Relaxed point defects in LuNbO4 (C2/c)

Each is one defect in a periodic cell, named by the atoms that it adds and removes. Nearby atoms may have rearranged, and its site needn't be the most stable one. Unless it was free, the lattice is the bulk crystal's, which may come from another functional.

One O vacancy (Lu12Nb12O47), relaxed in r2SCAN:
71
Lattice="3.7229 -5.4167 7.4972 3.7229 5.4167 7.4972 0.6476 0 22.4739" pbc="T T T"
Nb 0.941 -1.157 2.807
O 1.092 -0.324 4.532
O 2.509 3.138 6.217
O 2.657 0.36 6.698
O 3.114 -2.292 6.862
Lu 2.895 -3.998 8.396
Nb 2.875 1.186 8.41
O 0.987 -0.359 8.589
O 2.629 -2.332 9.969
O 3.089 0.362 10.131
Lu 4.681 -1.386 10.294
Nb 1.18 -1.203 10.295
O 3.18 3.214 10.623
O 4.442 -3.133 11.787
O 1.388 -0.352 11.996
Lu 2.977 1.399 12.161
O 4.592 -0.343 12.328
O 5.028 2.322 12.454
O 2.725 3.111 13.706
O 6.677 0.371 13.87
Lu 4.772 4.036 14.045
Nb 4.801 -1.149 14.06
O 2.915 0.362 14.199
O 3.357 -2.259 14.398
O 4.545 2.304 15.578
O 5.041 -0.327 15.797
Lu 3.09 -4.034 15.904
Nb 3.089 1.204 15.911
O 1.187 -0.342 16.051
O 5.142 -3.133 16.251
O 2.819 -2.305 17.46
O 3.27 0.344 17.616
Lu 4.839 -1.411 17.778
Nb 1.38 -1.167 17.771
O 3.44 3.117 18.093
O 4.643 -3.126 19.321
O 1.587 -0.345 19.49
Lu 3.219 1.402 19.643
Nb 6.732 1.164 19.652
O 4.871 -0.338 19.761
O 5.258 2.289 19.963
O 2.958 3.133 21.183
O 6.884 0.329 21.406
Nb 5.025 -1.156 21.513
Lu 5.02 4.02 21.514
O 3.114 0.355 21.675
O 3.565 -2.268 21.835
O 4.764 2.299 23.065
O 5.185 -0.343 23.25
Lu 3.304 -4.003 23.39
Nb 3.314 1.196 23.394
O 1.337 -0.318 23.566
O 5.359 -3.113 23.725
O 3.071 -2.256 24.918
O 3.479 0.371 25.118
Lu 5.104 -1.379 25.27
O 6.716 0.348 25.441
O 3.657 3.136 25.593
O 4.87 -3.114 26.816
Nb 6.906 1.194 27.149
Lu 3.402 1.406 27.144
O 5.008 -0.345 27.309
O 5.456 2.301 27.485
O 7.123 0.358 28.856
Nb 5.224 -1.187 29.015
Lu 5.22 4.041 29.022
O 4.968 2.311 30.57
O 5.41 -0.337 30.722
O 5.592 -3.093 31.184
O 6.938 0.365 32.918
Nb 7.133 1.207 34.629
